Relaxed structures: I-42d CuBS2(110) on I4/mmm Na2HgO2(001)

3 cells of CuBS2(110) on 8 of Na2HgO2(001), with [1-10] along [010]; the film is strained by −0.9% and −4.8% in the plane and +1.6% along its normal. The learned potential PET-MAD placed the film on the substrate, for up to three pairs of terminations. DFT then relaxed up to 6 Å on each side of the interface, with the rest of the substrate held and the rest of the film rigid, and the same atoms of each slab alone.

The interface (33 B, 33 Cu, 24 Hg, 48 Na, 48 O and 66 S atoms), relaxed in r2SCAN+rVV10:
252
Lattice="-6.698 0 0 -3.349 -13.396 0 0 0 53.76" pbc="T T F"
Na -8.365 -11.722 7.187
Na -5.016 -11.722 7.187
Na -8.365 -8.373 7.187
Na -5.016 -8.373 7.187
Na -5.016 -5.024 7.187
Na -1.667 -5.024 7.187
Na -5.016 -1.675 7.187
Na -1.667 -1.675 7.187
O -6.688 -10.048 7.506
O -3.339 -10.048 7.506
O -6.688 -6.699 7.506
O -3.339 -6.699 7.506
O -6.688 -3.35 7.506
O -3.339 -3.35 7.506
O -6.688 -0.001 7.506
O -3.339 -0.001 7.506
Hg -10.041 -13.394 9.499
Hg -6.691 -13.394 9.499
Hg -6.691 -10.044 9.499
Hg -3.342 -10.044 9.499
Hg -6.691 -6.696 9.499
Hg -3.342 -6.696 9.499
Hg -6.691 -3.346 9.499
Hg -3.342 -3.346 9.499
O -6.7 -10.048 11.481
O -3.352 -10.048 11.481
O -6.7 -6.699 11.481
O -3.352 -6.699 11.481
O -6.7 -3.35 11.481
O -3.352 -3.35 11.481
O -3.352 -0.001 11.481
O -0.002 -0.001 11.481
Na -8.373 -11.721 11.843
Na -5.024 -11.721 11.843
Na -8.373 -8.373 11.843
Na -5.024 -8.373 11.843
Na -5.024 -5.024 11.843
Na -1.675 -5.024 11.843
Na -5.023 -1.675 11.843
Na -1.675 -1.675 11.843
Na -6.698 -10.047 13.768
Na -3.349 -10.047 13.768
Na -6.698 -6.698 13.768
Na -3.349 -6.698 13.768
Na -6.698 -3.349 13.768
Na -3.349 -3.349 13.768
Na -3.349 0 13.768
Na 0 0 13.768
O -8.373 -11.721 14.138
O -5.024 -11.721 14.138
O -8.373 -8.373 14.138
O -5.024 -8.373 14.138
O -5.024 -5.024 14.138
O -1.675 -5.024 14.138
O -5.023 -1.675 14.138
O -1.675 -1.675 14.138
Hg -8.373 -11.721 16.133
Hg -5.024 -11.721 16.133
Hg -8.373 -8.373 16.133
Hg -5.024 -8.373 16.133
Hg -5.024 -5.024 16.133
Hg -1.675 -5.024 16.133
Hg -5.023 -1.675 16.133
Hg -1.675 -1.675 16.133
O -8.373 -11.721 18.128
O -5.024 -11.721 18.128
O -8.373 -8.373 18.128
O -5.024 -8.373 18.128
O -5.024 -5.024 18.128
O -1.675 -5.024 18.128
O -5.023 -1.675 18.128
O -1.675 -1.675 18.128
Na -6.698 -10.047 18.499
Na -3.349 -10.047 18.499
Na -6.698 -6.698 18.499
Na -3.349 -6.698 18.499
Na -6.698 -3.349 18.499
Na -3.349 -3.349 18.499
Na -3.349 0 18.499
Na 0 0 18.499
Na -8.375 -11.729 20.429
Na -5.023 -11.727 20.431
Na -8.374 -8.373 20.424
Na -5.026 -8.374 20.424
Na -5.025 -5.02 20.441
Na -1.678 -5.019 20.441
Na -5.026 -1.676 20.445
Na -1.676 -1.678 20.446
O -6.699 -10.051 20.779
O -3.349 -10.049 20.789
O -6.699 -6.697 20.803
O -3.35 -6.698 20.789
O -6.701 -3.35 20.833
O -3.353 -3.348 20.838
O -3.351 -0.002 20.818
O -0.002 -0.004 20.818
Hg -6.715 -10.063 22.753
Hg -3.351 -10.061 22.764
Hg -6.718 -6.703 22.78
Hg -3.367 -6.712 22.765
Hg -6.7 -3.352 22.814
Hg -3.363 -3.345 22.821
Hg -3.341 -0.005 22.797
Hg -0.005 -0.004 22.798
O -6.726 -10.065 24.73
O -3.366 -10.059 24.743
O -3.388 -6.731 24.744
O -6.735 -6.717 24.761
O -6.694 -3.361 24.799
O -3.361 -3.355 24.805
O -3.33 -0.006 24.779
O -0.002 0.001 24.78
Na -5.079 -8.394 24.973
Na -1.728 -5.085 25.045
Na -8.389 -11.701 25.071
Na -5.032 -11.704 25.112
Na -8.401 -8.399 25.104
Na -5.037 -5.06 25.16
Na -5.028 -1.666 25.158
Na -1.661 -1.682 25.17
S -7.728 -13.178 27.549
S -4.344 -8.697 27.623
S -7.708 -4.131 27.556
S -7.312 -9.043 28.308
S -3.967 -4.571 28.305
S -0.635 -0.132 28.309
Cu -5.896 -12.437 28.441
Cu -2.498 -7.918 28.441
Cu -5.85 -3.442 28.422
B -9.051 -12.626 28.619
B -5.694 -8.129 28.637
B -2.349 -3.653 28.629
Cu -7.678 -5.236 29.544
Cu -4.318 -9.734 29.626
Cu -4.33 -0.788 29.589
S -9.188 -11.107 29.733
S -5.848 -6.613 29.741
S -2.502 -2.159 29.766
B -7.63 -10.014 29.938
B -4.28 -5.533 29.941
B -0.938 -1.077 29.953
S -6.054 -11.086 30.165
S -2.697 -6.592 30.172
S -6.056 -2.141 30.179
S -4.395 -13.345 31.534
S -7.746 -8.887 31.526
S -4.397 -4.416 31.53
Cu -9.259 -12.153 31.74
B -5.894 -12.197 31.736
Cu -5.915 -7.687 31.736
B -2.54 -7.726 31.732
B -5.893 -3.265 31.738
Cu -2.561 -3.231 31.753
S -7.415 -13.345 31.883
S -4.065 -8.874 31.878
S -7.412 -4.418 31.879
S -5.75 -11.091 33.307
S -2.401 -6.626 33.307
S -5.75 -2.161 33.307
B -4.239 -9.959 33.51
Cu -7.593 -9.914 33.515
B -7.588 -5.493 33.51
Cu -4.244 -5.448 33.515
B -4.239 -1.028 33.51
Cu -0.895 -0.983 33.515
S -9.429 -11.102 33.704
S -6.08 -6.637 33.704
S -2.731 -2.172 33.704
S -7.754 -13.335 35.099
S -4.405 -8.87 35.099
S -7.754 -4.405 35.099
B -9.262 -12.192 35.294
Cu -5.915 -12.145 35.289
B -5.913 -7.726 35.294
Cu -2.566 -7.68 35.289
B -2.564 -3.261 35.294
Cu -5.915 -3.215 35.289
S -4.074 -13.325 35.495
S -7.423 -8.859 35.495
S -4.074 -4.394 35.495
S -9.099 -11.091 36.879
S -5.75 -6.626 36.879
S -2.401 -2.161 36.879
B -7.588 -9.959 37.081
Cu -4.244 -9.914 37.087
B -4.239 -5.493 37.081
Cu -7.593 -5.448 37.087
Cu -4.244 -0.983 37.087
B -0.89 -1.028 37.081
S -6.08 -11.102 37.276
S -2.731 -6.637 37.276
S -6.08 -2.172 37.276
S -4.405 -13.335 38.671
S -7.754 -8.87 38.671
S -4.405 -4.405 38.671
B -5.913 -12.192 38.865
Cu -9.264 -12.145 38.861
Cu -5.915 -7.68 38.861
B -2.564 -7.726 38.865
B -5.913 -3.261 38.865
Cu -2.566 -3.215 38.861
S -7.423 -13.325 39.067
S -4.074 -8.859 39.067
S -7.423 -4.394 39.067
S -5.75 -11.091 40.451
S -2.401 -6.626 40.451
S -5.75 -2.161 40.451
B -4.239 -9.959 40.654
Cu -7.593 -9.914 40.659
B -7.588 -5.493 40.654
Cu -4.244 -5.448 40.659
B -4.239 -1.028 40.654
Cu -0.895 -0.983 40.659
S -9.429 -11.102 40.848
S -6.08 -6.637 40.848
S -2.731 -2.172 40.848
S -7.764 -13.352 42.284
S -4.415 -8.887 42.284
S -7.764 -4.421 42.284
B -9.279 -12.197 42.423
Cu -5.912 -12.156 42.398
B -5.93 -7.731 42.423
Cu -2.563 -7.691 42.398
B -2.581 -3.266 42.423
Cu -5.912 -3.226 42.398
S -4.076 -13.346 42.635
S -7.425 -8.881 42.635
S -4.076 -4.415 42.635
S -9.132 -11.065 43.974
S -5.783 -6.599 43.974
S -2.434 -2.134 43.974
B -7.562 -10.018 44.218
B -4.213 -5.553 44.218
B -0.864 -1.087 44.218
S -6.003 -11.113 44.408
S -2.654 -6.647 44.408
S -6.003 -2.182 44.408
Cu -4.168 -9.737 44.584
Cu -7.517 -5.272 44.584
Cu -4.168 -0.807 44.584
B -6.128 -12.594 45.557
B -2.779 -8.129 45.557
B -6.128 -3.663 45.557
Cu -9.299 -12.42 45.684
Cu -5.95 -7.954 45.684
Cu -2.601 -3.489 45.684
S -7.855 -9.047 45.852
S -4.506 -4.582 45.852
S -1.157 -0.116 45.852
S -7.461 -13.133 46.595
S -4.112 -8.668 46.595
S -7.461 -4.202 46.595

The strained slab of I-42d CuBS2(110) alone (33 B, 33 Cu and 66 S atoms), relaxed in r2SCAN+rVV10:
132
Lattice="-6.698 0 0 -3.349 -13.396 0 0 0 33.6" pbc="T T F"
S -7.739 -13.121 7.259
S -4.39 -8.656 7.258
S -7.739 -4.19 7.258
S -7.339 -9.043 8.039
S -3.989 -4.578 8.039
S -0.64 -0.113 8.039
Cu -5.903 -12.414 8.172
Cu -2.554 -7.948 8.172
Cu -5.903 -3.483 8.171
B -9.061 -12.595 8.333
B -5.712 -8.13 8.332
B -2.363 -3.664 8.332
Cu -4.326 -9.722 9.268
Cu -7.675 -5.257 9.267
Cu -4.325 -0.791 9.269
S -9.198 -11.095 9.471
S -5.849 -6.63 9.471
S -2.5 -2.165 9.471
B -7.636 -10.004 9.671
B -4.287 -5.539 9.67
B -0.938 -1.074 9.671
S -6.053 -11.068 9.893
S -2.704 -6.603 9.893
S -6.053 -2.138 9.893
S -4.401 -13.347 11.256
S -7.75 -8.882 11.256
S -4.401 -4.416 11.256
Cu -9.264 -12.158 11.467
B -5.896 -12.193 11.458
Cu -5.915 -7.692 11.467
B -2.547 -7.727 11.457
B -5.896 -3.262 11.458
Cu -2.566 -3.227 11.467
S -7.417 -13.346 11.597
S -4.068 -8.88 11.597
S -7.417 -4.415 11.597
S -5.755 -11.088 13.028
S -2.406 -6.623 13.028
S -5.755 -2.158 13.028
B -4.244 -9.956 13.231
Cu -7.598 -9.911 13.237
B -7.593 -5.491 13.231
Cu -4.249 -5.445 13.237
B -4.244 -1.025 13.231
Cu -0.9 -0.98 13.237
S -9.434 -11.1 13.425
S -6.085 -6.634 13.425
S -2.736 -2.169 13.425
S -7.758 -13.332 14.82
S -4.409 -8.867 14.82
S -7.758 -4.402 14.82
B -9.266 -12.189 15.015
Cu -5.92 -12.142 15.011
B -5.917 -7.724 15.015
Cu -2.571 -7.677 15.011
B -2.568 -3.258 15.015
Cu -5.92 -3.212 15.011
S -4.079 -13.322 15.217
S -7.428 -8.856 15.217
S -4.079 -4.391 15.217
S -9.104 -11.088 16.6
S -5.755 -6.623 16.6
S -2.406 -2.158 16.6
B -7.593 -9.956 16.803
Cu -4.249 -9.911 16.809
B -4.244 -5.491 16.803
Cu -7.598 -5.445 16.809
Cu -4.249 -0.98 16.809
B -0.895 -1.025 16.803
S -6.085 -11.1 16.997
S -2.736 -6.634 16.997
S -6.085 -2.169 16.997
S -4.409 -13.332 18.392
S -7.758 -8.867 18.392
S -4.409 -4.402 18.392
B -5.917 -12.189 18.587
Cu -9.269 -12.142 18.583
Cu -5.92 -7.677 18.583
B -2.568 -7.724 18.587
B -5.917 -3.258 18.587
Cu -2.571 -3.212 18.583
S -7.428 -13.322 18.789
S -4.079 -8.856 18.789
S -7.428 -4.391 18.789
S -5.755 -11.088 20.172
S -2.406 -6.623 20.172
S -5.755 -2.158 20.172
B -4.244 -9.956 20.375
Cu -7.598 -9.911 20.381
B -7.593 -5.491 20.375
Cu -4.249 -5.445 20.381
B -4.244 -1.025 20.375
Cu -0.9 -0.98 20.381
S -9.434 -11.1 20.569
S -6.085 -6.634 20.569
S -2.736 -2.169 20.569
S -7.769 -13.349 22.005
S -4.42 -8.884 22.005
S -7.769 -4.419 22.005
B -9.284 -12.194 22.145
Cu -5.916 -12.154 22.12
B -5.935 -7.728 22.145
Cu -2.567 -7.688 22.12
B -2.586 -3.263 22.145
Cu -5.916 -3.223 22.12
S -4.081 -13.343 22.357
S -7.43 -8.878 22.357
S -4.081 -4.412 22.357
S -9.136 -11.062 23.695
S -5.787 -6.597 23.695
S -2.438 -2.131 23.695
B -7.567 -10.015 23.939
B -4.218 -5.55 23.939
B -0.869 -1.084 23.939
S -6.007 -11.11 24.129
S -2.658 -6.644 24.129
S -6.007 -2.179 24.129
Cu -4.173 -9.735 24.305
Cu -7.522 -5.269 24.305
Cu -4.173 -0.804 24.305
B -6.132 -12.591 25.278
B -2.783 -8.126 25.278
B -6.132 -3.66 25.278
Cu -9.303 -12.417 25.405
Cu -5.954 -7.951 25.405
Cu -2.605 -3.486 25.405
S -7.86 -9.044 25.574
S -4.511 -4.579 25.574
S -1.162 -0.114 25.574
S -7.466 -13.13 26.316
S -4.117 -8.665 26.316
S -7.466 -4.199 26.316
